Relaxed structures from a DFT study of Ru at the coincidence interface of Cu(111) with Ru(0001)

They can include metastable forms and reference structures, such as a clean host or a free molecule. Learned potentials proposed many of the starting structures, and made any amorphous part.

A periodic cell (Cu90Ru49), relaxed in r2SCAN with the first 25 atoms held:
139
Lattice="8.8487 2.1895 0 -6.3205 6.5684 0 0 0 23.3596" pbc="T T T"
Ru 1.865 1.82 19.224
Ru -0.64 2.51 19.224
Ru 6.286 2.876 19.211
Ru 3.736 3.631 19.201
Ru 1.248 4.398 19.211
Ru -1.245 5.075 19.206
Ru 5.706 5.415 19.201
Ru -3.764 5.81 19.211
Ru 3.176 6.228 19.201
Ru -6.305 6.564 19.224
Ru 0.625 6.946 19.206
Ru -1.931 7.631 19.206
Cu 0.414 1.442 21.442
Cu 3.009 1.428 21.478
Cu 5.542 1.465 21.459
Cu 1.751 3.516 21.503
Cu -0.872 3.696 21.478
Cu 6.797 3.752 21.503
Cu 0.398 5.747 21.459
Cu -4.779 5.815 21.503
Cu -2.171 5.871 21.459
Cu 1.633 7.959 21.478
Cu 4.341 3.645 21.597
Cu -3.459 3.742 21.597
Cu 2.886 5.696 21.597
Cu 1.685 0.738 0.173
Cu -2.119 2.921 0.22
Cu 0.393 2.896 0.174
Cu 2.965 2.901 0.22
Cu 5.525 2.894 0.232
Cu 8.02 2.887 0.173
Cu -3.394 5.142 0.232
Cu -0.877 5.101 0.188
Cu 1.646 5.053 0.233
Cu -2.091 7.302 0.188
Cu 0.423 7.254 0.188
Cu 2.933 7.266 0.219
Cu 4.21 5.093 0.278
Cu -0.847 2.157 2.254
Cu 1.674 2.184 2.254
Cu 4.221 2.181 2.267
Cu 6.762 2.159 2.262
Cu -2.117 4.364 2.268
Cu 0.399 4.352 2.262
Cu 2.942 4.359 2.294
Cu 5.484 4.357 2.294
Cu 1.689 6.542 2.268
Cu -5.882 6.556 2.254
Cu -3.368 6.576 2.262
Cu -0.842 6.552 2.25
Cu 4.215 6.56 2.295
Cu 0.428 1.443 4.327
Cu 5.486 1.444 4.308
Cu 2.945 1.46 4.316
Cu -3.363 3.629 4.346
Cu -0.846 3.614 4.317
Cu 1.677 3.637 4.337
Cu 4.216 3.633 4.346
Cu 6.751 3.618 4.336
Cu -4.617 5.832 4.336
Cu -2.103 5.822 4.308
Cu 0.427 5.819 4.309
Cu 2.957 5.825 4.346
Cu 1.712 8.012 4.315
Cu -0.833 5.063 6.342
Cu -2.119 7.296 6.341
Cu 0.459 7.295 6.341
Cu 1.697 0.726 6.4
Cu -2.103 2.872 6.4
Cu 0.42 2.895 6.4
Cu 2.937 2.923 6.398
Cu 5.479 2.892 6.393
Cu 8.029 2.896 6.4
Cu -3.346 5.088 6.394
Cu 1.691 5.104 6.394
Cu 4.223 5.091 6.411
Cu 2.99 7.291 6.399
Cu 4.167 2.192 8.44
Cu 6.751 2.203 8.449
Cu -2.08 4.301 8.444
Cu -3.379 6.53 8.45
Ru -0.827 6.552 8.385
Cu 1.747 6.592 8.441
Cu -0.826 2.156 8.494
Cu 1.682 2.178 8.492
Cu 5.469 4.345 8.479
Cu 0.464 4.351 8.453
Cu 2.959 4.389 8.479
Cu 4.253 6.539 8.479
Cu -5.87 6.563 8.492
Cu 2.905 1.313 10.531
Cu 5.363 1.461 10.457
Cu -0.685 3.648 10.539
Cu -2.025 5.706 10.464
Cu 0.52 5.938 10.465
Cu 1.624 8.134 10.534
Cu 0.435 1.444 10.592
Cu -3.308 3.588 10.576
Cu 4.16 3.617 10.573
Cu 1.756 3.658 10.557
Cu 6.701 3.672 10.557
Cu -4.617 5.759 10.556
Cu 2.986 5.889 10.578
Ru 1.473 0.365 12.812
Ru 3.394 2.188 12.829
Ru 0.817 2.882 12.811
Ru 7.817 3.242 12.813
Ru -1.719 3.631 12.828
Ru 5.294 4.001 12.827
Ru 2.733 4.688 12.827
Ru 0.182 5.41 12.848
Ru 4.606 6.558 12.828
Ru 2.109 7.237 12.828
Ru -0.382 8 12.85
Ru -2.344 6.215 12.85
Ru 1.893 1.806 14.94
Ru -0.642 2.529 14.94
Ru 6.318 2.897 14.934
Ru 1.26 4.353 14.935
Ru -1.28 5.081 14.93
Ru -3.8 5.815 14.938
Ru 0.636 6.902 14.931
Ru -1.898 7.65 14.93
Ru 2.527 8.729 14.941
Ru 3.789 3.632 14.957
Ru 5.676 5.447 14.957
Ru 3.161 6.174 14.959
Ru 3.363 2.167 17.101
Ru 0.834 2.901 17.096
Ru 7.787 3.258 17.097
Ru -1.688 3.625 17.101
Ru 5.258 3.983 17.115
Ru 2.728 4.729 17.115
Ru 0.2 5.457 17.077
Ru -2.316 6.184 17.079
Ru 4.638 6.548 17.116
Ru -4.846 6.913 17.098
Ru 2.101 7.279 17.101
Ru -0.429 7.999 17.079

A slab (Cu90Ru49), relaxed in r2SCAN with the first 25 atoms held:
139
Lattice="8.8487 2.1895 0 -6.3205 6.5684 0 0 0 34.05" pbc="T T F"
Ru 1.866 1.82 12.896
Ru -0.639 2.51 12.896
Ru 6.286 2.876 12.884
Ru 3.737 3.631 12.874
Ru 1.248 4.398 12.884
Ru -1.245 5.075 12.879
Ru 5.706 5.415 12.874
Ru -3.764 5.81 12.884
Ru 3.176 6.228 12.874
Ru -6.305 6.564 12.896
Ru 0.625 6.947 12.879
Ru -1.93 7.631 12.879
Cu 0.414 1.442 15.114
Cu 5.542 1.466 15.132
Cu 0.399 5.747 15.132
Cu -2.17 5.871 15.132
Cu 3.009 1.429 15.15
Cu 1.751 3.516 15.176
Cu -0.872 3.696 15.15
Cu 6.798 3.752 15.176
Cu -4.779 5.815 15.176
Cu 1.633 7.959 15.15
Cu 4.342 3.646 15.269
Cu -3.458 3.742 15.269
Cu 2.887 5.697 15.269
Ru 3.357 2.174 6.508
Ru 0.828 2.901 6.508
Ru 7.785 3.263 6.508
Ru -1.699 3.627 6.508
Ru 5.254 3.995 6.511
Ru 2.727 4.726 6.51
Ru 0.199 5.454 6.505
Ru -2.33 6.186 6.505
Ru 4.624 6.55 6.51
Ru -4.856 6.918 6.508
Ru 2.099 7.281 6.507
Ru -0.433 8.01 6.505
Ru 1.885 1.808 8.613
Ru -0.643 2.535 8.613
Ru 6.309 2.902 8.607
Ru 3.78 3.633 8.605
Ru 1.256 4.361 8.607
Ru -1.274 5.088 8.599
Ru 5.677 5.453 8.605
Ru -3.802 5.819 8.606
Ru 3.152 6.186 8.604
Ru 0.624 6.917 8.599
Ru -1.908 7.646 8.599
Ru 2.519 8.741 8.612
Ru 3.361 2.171 10.774
Ru 0.833 2.907 10.78
Ru 7.785 3.262 10.782
Ru -1.691 3.63 10.774
Ru 5.255 3.989 10.788
Ru 2.728 4.734 10.788
Ru 0.201 5.462 10.753
Ru -2.318 6.185 10.754
Ru 4.636 6.55 10.787
Ru -4.848 6.915 10.78
Ru 2.1 7.283 10.774
Ru -0.432 8.005 10.753
Cu 1.68 0.729 17.212
Cu 0.392 2.889 17.212
Cu 8.015 2.883 17.213
Cu -0.878 5.096 17.228
Cu -2.094 7.296 17.23
Cu 0.42 7.25 17.23
Cu -2.123 2.916 17.259
Cu 2.962 2.894 17.259
Cu 5.521 2.887 17.27
Cu 1.644 5.047 17.269
Cu -3.394 5.137 17.269
Cu 4.206 5.086 17.316
Cu 2.93 7.259 17.256
Cu -0.857 2.154 19.3
Cu 1.668 2.171 19.298
Cu 4.215 2.167 19.318
Cu 6.749 2.152 19.313
Cu 0.391 4.344 19.307
Cu 2.932 4.349 19.332
Cu 5.472 4.347 19.335
Cu -2.125 4.358 19.315
Cu -5.902 6.541 19.297
Cu -0.853 6.543 19.304
Cu 1.675 6.532 19.314
Cu -3.381 6.566 19.308
Cu 4.207 6.552 19.33
Cu 0.406 1.426 21.365
Cu 2.933 1.439 21.374
Cu 5.468 1.429 21.38
Cu -3.382 3.62 21.387
Cu -0.862 3.616 21.374
Cu 1.664 3.618 21.378
Cu 4.199 3.618 21.392
Cu 6.731 3.616 21.384
Cu -4.646 5.815 21.375
Cu -2.124 5.815 21.372
Cu 0.406 5.806 21.374
Cu 2.94 5.809 21.384
Cu 1.677 7.993 21.375
Cu 1.667 0.698 23.434
Cu -2.121 2.887 23.447
Cu 0.4 2.875 23.433
Cu 2.929 2.89 23.447
Cu 7.986 2.878 23.441
Cu -3.388 5.081 23.438
Cu -0.869 5.083 23.432
Cu 1.677 5.08 23.437
Cu 4.207 5.076 23.45
Cu -2.128 7.276 23.44
Cu 0.406 7.263 23.442
Cu 2.937 7.267 23.438
Cu 5.462 2.886 23.453
Cu -0.876 2.126 25.511
Cu 1.68 2.13 25.508
Cu 6.719 2.149 25.51
Cu 4.195 2.158 25.511
Cu -2.152 4.34 25.509
Cu 2.961 4.341 25.514
Cu 5.465 4.338 25.515
Cu -5.914 6.53 25.5
Cu -3.39 6.532 25.499
Cu 4.196 6.534 25.503
Cu -0.874 6.557 25.508
Cu 1.68 6.554 25.508
Ru 0.402 4.341 25.557
Cu -4.651 5.801 27.545
Cu 0.405 1.413 27.554
Cu 2.941 1.415 27.558
Cu 5.462 1.43 27.567
Cu -3.399 3.607 27.561
Cu -0.888 3.596 27.593
Cu 1.694 3.594 27.593
Cu 4.204 3.605 27.572
Cu 6.716 3.607 27.57
Cu -2.131 5.805 27.552
Cu 0.406 5.833 27.59
Cu 2.94 5.805 27.555
Cu 1.671 8.002 27.557

A slab (Cu90Ru49, net moment 0.6 μB), relaxed in r2SCAN with the first 25 atoms held:
139
Lattice="8.8487 2.1895 0 -6.3205 6.5684 0 0 0 34.05" pbc="T T F"
Ru 1.866 1.82 12.896
Ru -0.639 2.51 12.896
Ru 6.286 2.876 12.884
Ru 3.737 3.631 12.874
Ru 1.248 4.398 12.884
Ru -1.245 5.075 12.879
Ru 5.706 5.415 12.874
Ru -3.764 5.81 12.884
Ru 3.176 6.228 12.874
Ru -6.305 6.564 12.896
Ru 0.625 6.947 12.879
Ru -1.93 7.631 12.879
Cu 0.414 1.442 15.114
Cu 5.542 1.466 15.132
Cu 0.399 5.747 15.132
Cu -2.17 5.871 15.132
Cu 3.009 1.429 15.15
Cu 1.751 3.516 15.176
Cu -0.872 3.696 15.15
Cu 6.798 3.752 15.176
Cu -4.779 5.815 15.176
Cu 1.633 7.959 15.15
Cu 4.342 3.646 15.269
Cu -3.458 3.742 15.269
Cu 2.887 5.697 15.269
Ru 3.356 2.173 6.508
Ru 0.827 2.9 6.508
Ru 7.785 3.263 6.508
Ru -1.699 3.627 6.508
Ru 5.254 3.995 6.511
Ru 2.727 4.726 6.511
Ru 0.198 5.454 6.505
Ru -2.33 6.185 6.505
Ru 4.625 6.549 6.51
Ru -4.856 6.917 6.508
Ru 2.098 7.28 6.508
Ru -0.433 8.009 6.505
Ru 1.884 1.807 8.613
Ru -0.643 2.534 8.613
Ru 6.309 2.902 8.607
Ru 3.78 3.632 8.605
Ru 1.255 4.361 8.607
Ru -1.275 5.088 8.6
Ru 5.677 5.453 8.605
Ru -3.803 5.818 8.607
Ru 3.152 6.186 8.604
Ru 0.624 6.916 8.599
Ru -1.909 7.646 8.6
Ru 2.519 8.74 8.613
Ru 3.361 2.171 10.775
Ru 0.833 2.907 10.781
Ru 7.785 3.262 10.781
Ru -1.691 3.63 10.775
Ru 5.255 3.99 10.788
Ru 2.728 4.734 10.787
Ru 0.201 5.462 10.753
Ru -2.319 6.185 10.753
Ru 4.636 6.549 10.787
Ru -4.848 6.915 10.78
Ru 2.1 7.283 10.775
Ru -0.433 8.005 10.754
Cu 1.681 0.729 17.214
Cu 0.394 2.889 17.213
Cu 8.015 2.883 17.214
Cu -0.877 5.093 17.228
Cu 0.42 7.248 17.229
Cu -2.093 7.294 17.23
Cu -2.121 2.915 17.259
Cu 2.962 2.893 17.258
Cu 5.52 2.888 17.269
Cu 1.645 5.048 17.271
Cu -3.394 5.136 17.271
Cu 4.206 5.086 17.315
Cu 2.931 7.26 17.257
Cu 6.747 2.149 19.308
Cu -0.854 2.154 19.301
Cu 1.669 2.17 19.301
Cu 4.213 2.166 19.316
Cu 0.393 4.344 19.311
Cu 2.932 4.348 19.334
Cu 5.474 4.347 19.333
Cu -2.125 4.357 19.316
Cu -5.901 6.545 19.3
Cu -0.851 6.539 19.302
Cu 1.678 6.534 19.313
Cu -3.379 6.565 19.311
Cu 4.205 6.55 19.332
Cu 0.411 1.428 21.375
Cu 2.936 1.436 21.382
Cu 5.467 1.422 21.375
Cu -3.383 3.617 21.383
Cu -0.857 3.615 21.374
Cu 1.666 3.616 21.384
Cu 4.201 3.613 21.385
Cu 6.734 3.61 21.377
Cu -4.647 5.814 21.378
Cu -2.119 5.812 21.373
Cu 0.412 5.807 21.375
Cu 2.936 5.807 21.384
Cu 1.676 7.998 21.375
Cu -2.117 2.881 23.43
Cu 5.465 2.877 23.439
Cu 7.993 2.885 23.447
Cu -3.387 5.079 23.43
Cu -0.854 5.077 23.435
Cu 4.196 5.071 23.434
Cu -2.124 7.263 23.447
Cu 0.407 7.263 23.443
Cu 2.93 7.266 23.439
Cu 1.671 0.696 23.45
Cu 0.404 2.883 23.45
Cu 2.933 2.886 23.454
Cu 1.671 5.073 23.45
Cu 1.669 2.149 25.513
Cu 4.197 2.148 25.508
Cu 6.727 2.149 25.507
Cu -0.864 2.151 25.513
Cu -2.114 4.342 25.477
Cu 0.406 4.338 25.507
Cu 2.937 4.343 25.515
Cu 5.461 4.329 25.479
Cu -5.915 6.53 25.509
Cu -3.385 6.522 25.512
Cu -0.859 6.529 25.505
Cu 1.669 6.528 25.507
Cu 4.19 6.533 25.479
Ru -3.385 3.61 27.526
Cu 0.4 1.43 27.552
Cu 2.929 1.409 27.552
Cu 5.468 1.424 27.551
Cu -0.841 3.622 27.573
Cu 1.682 3.61 27.552
Cu 4.201 3.588 27.574
Cu 6.739 3.596 27.575
Cu -4.67 5.807 27.573
Cu -2.115 5.816 27.574
Cu 0.4 5.799 27.552
Cu 2.918 5.795 27.576
Cu 1.673 7.981 27.552

A slab (Cu91Ru49, net moment 1.2 μB), relaxed in r2SCAN with the first 25 atoms held:
140
Lattice="8.8487 2.1895 0 -6.3205 6.5684 0 0 0 34.05" pbc="T T F"
Ru 1.866 1.82 12.896
Ru -0.639 2.51 12.896
Ru 6.286 2.876 12.884
Ru 3.737 3.631 12.874
Ru 1.248 4.398 12.884
Ru -1.245 5.075 12.879
Ru 5.706 5.415 12.874
Ru -3.764 5.81 12.884
Ru 3.176 6.228 12.874
Ru -6.305 6.564 12.896
Ru 0.625 6.947 12.879
Ru -1.93 7.631 12.879
Cu 0.414 1.442 15.114
Cu 5.542 1.466 15.132
Cu 0.399 5.747 15.132
Cu -2.17 5.871 15.132
Cu 3.009 1.429 15.15
Cu 1.751 3.516 15.176
Cu -0.872 3.696 15.15
Cu 6.798 3.752 15.176
Cu -4.779 5.815 15.176
Cu 1.633 7.959 15.15
Cu 4.342 3.646 15.269
Cu -3.458 3.742 15.269
Cu 2.887 5.697 15.269
Ru 2.526 8.744 4.679
Ru 7.717 3.337 6.426
Ru -4.75 6.941 6.42
Ru 2.072 7.181 6.424
Ru 3.368 2.163 6.511
Ru 0.835 2.91 6.511
Ru -1.706 3.624 6.508
Ru 5.265 4.006 6.513
Ru 2.72 4.724 6.511
Ru 0.214 5.446 6.507
Ru -2.323 6.198 6.508
Ru 4.635 6.542 6.512
Ru -0.442 8.007 6.509
Ru 1.888 1.806 8.618
Ru -0.642 2.534 8.619
Ru 6.312 2.904 8.614
Ru 3.782 3.632 8.611
Ru 1.258 4.361 8.606
Ru -1.273 5.088 8.604
Ru 5.68 5.453 8.605
Ru -3.801 5.822 8.61
Ru 3.152 6.188 8.61
Ru 0.63 6.916 8.604
Ru -1.906 7.647 8.602
Ru 2.522 8.74 8.622
Ru 0.203 5.461 10.749
Ru -2.317 6.186 10.749
Ru 3.363 2.17 10.772
Ru 0.833 2.904 10.793
Ru 7.784 3.265 10.772
Ru -1.691 3.63 10.772
Ru 5.256 3.991 10.784
Ru 2.729 4.735 10.784
Ru 4.636 6.553 10.8
Ru -4.844 6.916 10.771
Ru 2.101 7.28 10.766
Ru -0.428 8.005 10.766
Cu 1.682 0.73 17.213
Cu 0.393 2.89 17.213
Cu 8.015 2.884 17.213
Cu -0.878 5.096 17.23
Cu 0.42 7.249 17.229
Cu -2.094 7.296 17.23
Cu -2.122 2.917 17.258
Cu 2.962 2.895 17.258
Cu 5.521 2.888 17.27
Cu 1.644 5.048 17.27
Cu -3.395 5.136 17.271
Cu 4.206 5.087 17.315
Cu 2.929 7.26 17.258
Cu -0.855 2.155 19.299
Cu 1.67 2.171 19.299
Cu 4.213 2.169 19.316
Cu 6.75 2.151 19.31
Cu 0.392 4.345 19.309
Cu 5.475 4.348 19.333
Cu -2.125 4.358 19.316
Cu 2.933 4.351 19.332
Cu -5.899 6.545 19.299
Cu -0.852 6.543 19.304
Cu 1.676 6.533 19.315
Cu -3.378 6.565 19.311
Cu 4.205 6.551 19.333
Cu 0.409 1.428 21.369
Cu 2.936 1.435 21.376
Cu 5.468 1.428 21.375
Cu -3.384 3.618 21.387
Cu -0.861 3.613 21.375
Cu 1.666 3.617 21.378
Cu 4.201 3.618 21.387
Cu 6.733 3.612 21.379
Cu -4.645 5.813 21.38
Cu -2.12 5.81 21.375
Cu 0.406 5.805 21.375
Cu 2.937 5.807 21.387
Cu 1.679 7.994 21.375
Cu 1.67 0.699 23.44
Cu -2.123 2.885 23.444
Cu 0.404 2.885 23.44
Cu 2.932 2.888 23.444
Cu 5.463 2.886 23.443
Cu 7.992 2.885 23.441
Cu -3.386 5.078 23.444
Cu -0.86 5.075 23.439
Cu 1.668 5.076 23.443
Cu 4.198 5.076 23.448
Cu -2.123 7.267 23.439
Cu 0.407 7.265 23.439
Cu 2.935 7.267 23.444
Cu -0.862 2.149 25.499
Cu 1.666 2.15 25.499
Cu 4.195 2.149 25.499
Cu 6.724 2.149 25.498
Cu -2.125 4.339 25.499
Cu 0.402 4.338 25.498
Cu 2.93 4.339 25.502
Cu 5.459 4.338 25.502
Cu -5.917 6.529 25.5
Cu -3.389 6.529 25.498
Cu -0.861 6.528 25.497
Cu 1.667 6.528 25.499
Cu 4.196 6.529 25.502
Cu 0.402 1.417 27.542
Cu 2.931 1.417 27.541
Cu 5.459 1.416 27.54
Cu -3.389 3.606 27.543
Cu -0.861 3.606 27.541
Cu 1.666 3.606 27.542
Cu 4.195 3.606 27.543
Cu 6.723 3.605 27.543
Cu -4.653 5.796 27.542
Cu -2.125 5.796 27.54
Cu 0.402 5.795 27.54
Cu 2.931 5.796 27.543
Cu 1.667 7.985 27.541
